Relaxed point defects in Zn2CdHgTe4 (I-4)

Each is one defect in a periodic cell, named by the atoms that it adds and removes. Nearby atoms may have rearranged, and its site needn't be the most stable one. Unless it was free, the lattice is the bulk crystal's, which may come from another functional.

One interstitial H atom (Cd6HHg6Te24Zn12, charge +1), loosely relaxed in r2SCAN+rVV10:
49
Lattice="3.1582 -9.4745 -6.2503 3.1582 9.4745 -6.2503 9.4745 -3.1582 6.2503" pbc="T T T"
Zn 6.318 -3.143 -9.441
Zn 6.219 3.306 -9.306
Hg 9.93 -0.357 -8.925
Te 4.742 -4.517 -7.827
Te 7.843 -1.739 -7.775
Te 4.733 1.772 -7.803
Cd 6.412 -6.2 -6.327
Zn 9.48 -3.148 -6.233
Cd 6.312 0.067 -6.218
Zn 9.437 3.187 -6.231
Cd 6.27 6.313 -6.235
Te 4.374 -7.643 -4.88
Te 8.052 -4.689 -4.66
Te 14.36 -4.698 -4.696
Te 4.582 -1.541 -4.701
Te 10.894 -1.545 -4.696
Te 8.052 1.609 -4.674
Te 4.58 4.73 -4.68
H 5.346 -8.641 -3.915
Zn 9.518 -6.276 -3.172
Zn 3.15 0.026 -3.157
Hg 6.311 -3.086 -3.094
Hg 12.625 -3.118 -3.111
Zn 9.478 0.019 -3.136
Hg 6.334 3.183 -3.073
Hg 12.589 3.21 -3.065
Te 11.01 -11.162 -1.587
Te 11.047 -4.858 -1.567
Te 4.739 -4.848 -1.552
Te 1.597 -1.387 -1.558
Te 4.725 1.429 -1.565
Te 11.037 1.438 -1.554
Te 7.909 4.937 -1.552
Te 7.957 -7.642 -1.516
Te 7.912 -1.381 -1.549
Zn 12.553 6.287 -0.09
Zn 12.638 -6.262 -0.017
Cd 9.479 -3.131 0.005
Zn 12.619 0.025 -0.004
Zn 6.349 0.065 -0.016
Cd 9.48 3.186 0.001
Cd 9.502 -9.436 0.06
Te 7.745 -4.718 1.543
Te 4.936 -1.595 1.493
Te 11.192 -7.798 1.564
Te 11.205 -1.553 1.553
Te 7.757 1.607 1.56
Zn 6.329 -3.167 3.092
Hg 9.496 0.024 3.14

One interstitial H atom (Cd6HHg6Te24Zn12, charge -1), loosely relaxed in r2SCAN+rVV10:
49
Lattice="3.1582 -9.4745 -6.2503 3.1582 9.4745 -6.2503 9.4745 -3.1582 6.2503" pbc="T T T"
Zn 6.195 -3.103 -9.448
Zn 6.254 3.169 -9.263
Hg 9.5 -0.048 -9.2
Te 4.684 -4.52 -7.823
Te 7.852 -1.815 -7.785
Te 4.66 1.697 -7.772
Cd 6.06 -6.566 -6.396
Cd 6.31 -0.019 -6.258
Zn 9.411 -3.23 -6.197
Zn 9.451 3.146 -6.218
Cd 12.577 -0.036 -6.132
Cd 6.28 6.287 -6.129
Te 7.918 -4.882 -4.793
Te 14.507 -4.627 -4.842
Te 4.578 -1.616 -4.717
Te 8.039 1.545 -4.674
Te 10.853 -1.661 -4.629
Te 4.518 4.698 -4.638
Te 4.533 -7.944 -4.441
Zn 9.402 -6.305 -3.164
Hg 6.321 -3.253 -3.161
Hg 12.727 -3.331 -3.18
Zn 3.164 -0.087 -3.126
Zn 9.448 -0.048 -3.105
Hg 12.572 3.109 -3.06
Hg 6.317 3.152 -3.075
Zn 9.445 6.299 -3.11
Te 10.956 -11.163 -1.553
Te 11.001 -4.911 -1.577
Te 1.61 -1.515 -1.554
Te 7.876 -1.498 -1.556
Te 4.783 1.331 -1.583
Te 7.919 -7.727 -1.486
Te 4.701 -4.882 -1.484
Te 10.991 1.381 -1.506
Te 7.889 4.883 -1.521
H 1.628 1.748 -1.414
Zn 0.671 0.746 -0.624
Zn 12.571 -6.322 -0.005
Cd 9.494 -3.169 0.041
Zn 6.321 -0.061 -0.006
Zn 12.573 -0.061 0.049
Cd 9.533 3.217 0.103
Te 7.674 1.627 1.496
Te 11.192 -7.916 1.606
Te 7.722 -4.742 1.591
Te 4.871 -1.575 1.603
Te 11.161 -1.597 1.643
Hg 9.353 0.094 3.138

One interstitial H atom (Cd6HHg6Te24Zn12, atomic moments summing to 0.6 μB), loosely relaxed in r2SCAN+rVV10:
49
Lattice="3.1582 -9.4745 -6.2503 3.1582 9.4745 -6.2503 9.4745 -3.1582 6.2503" pbc="T T T"
Zn 6.341 -3.106 -9.407
Zn 6.252 3.277 -9.308
Hg 9.654 -0.11 -9.226
Te 4.742 -4.501 -7.851
Te 4.757 1.765 -7.779
Te 7.881 -1.778 -7.74
Cd 6.385 -6.204 -6.313
Zn 3.174 -3.116 -6.251
Zn 9.473 -3.18 -6.203
Cd 6.344 0.016 -6.225
Cd 12.673 0.014 -6.175
Zn 3.157 3.185 -6.239
Cd 6.308 6.329 -6.233
Te 4.272 -7.54 -4.983
Te 14.383 -4.683 -4.696
Te 10.901 -1.563 -4.675
Te 4.578 -1.536 -4.677
Te 8.062 1.609 -4.682
Te 4.587 4.754 -4.675
Te 8.057 -4.736 -4.627
H 5.355 -8.675 -4.006
Zn 9.505 -6.317 -3.103
Hg 6.316 -3.103 -3.092
Hg 12.65 -3.119 -3.09
Zn 3.145 0.026 -3.126
Zn 9.496 0.036 -3.137
Hg 6.329 3.175 -3.08
Te 10.969 -11.18 -1.62
Te 11.065 -4.859 -1.552
Te 7.929 -1.378 -1.564
Te 7.981 -7.693 -1.478
Te 4.756 -4.871 -1.544
Te 1.589 -1.378 -1.532
Te 4.731 1.427 -1.543
Te 11.061 1.446 -1.55
Te 7.907 4.915 -1.537
Zn 6.336 -6.3 0.012
Cd 9.479 -3.131 0.011
Zn 6.347 0.023 -0.001
Cd 9.496 3.18 0.021
Te 4.955 -1.616 1.507
Te 11.198 -7.805 1.589
Te 7.744 -4.707 1.558
Te 11.207 -1.551 1.569
Te 7.747 1.61 1.561
Hg 9.459 -6.257 3.146
Zn 6.297 -3.177 3.088
Hg 9.475 0.029 3.161
Zn 9.38 -3.138 6.151
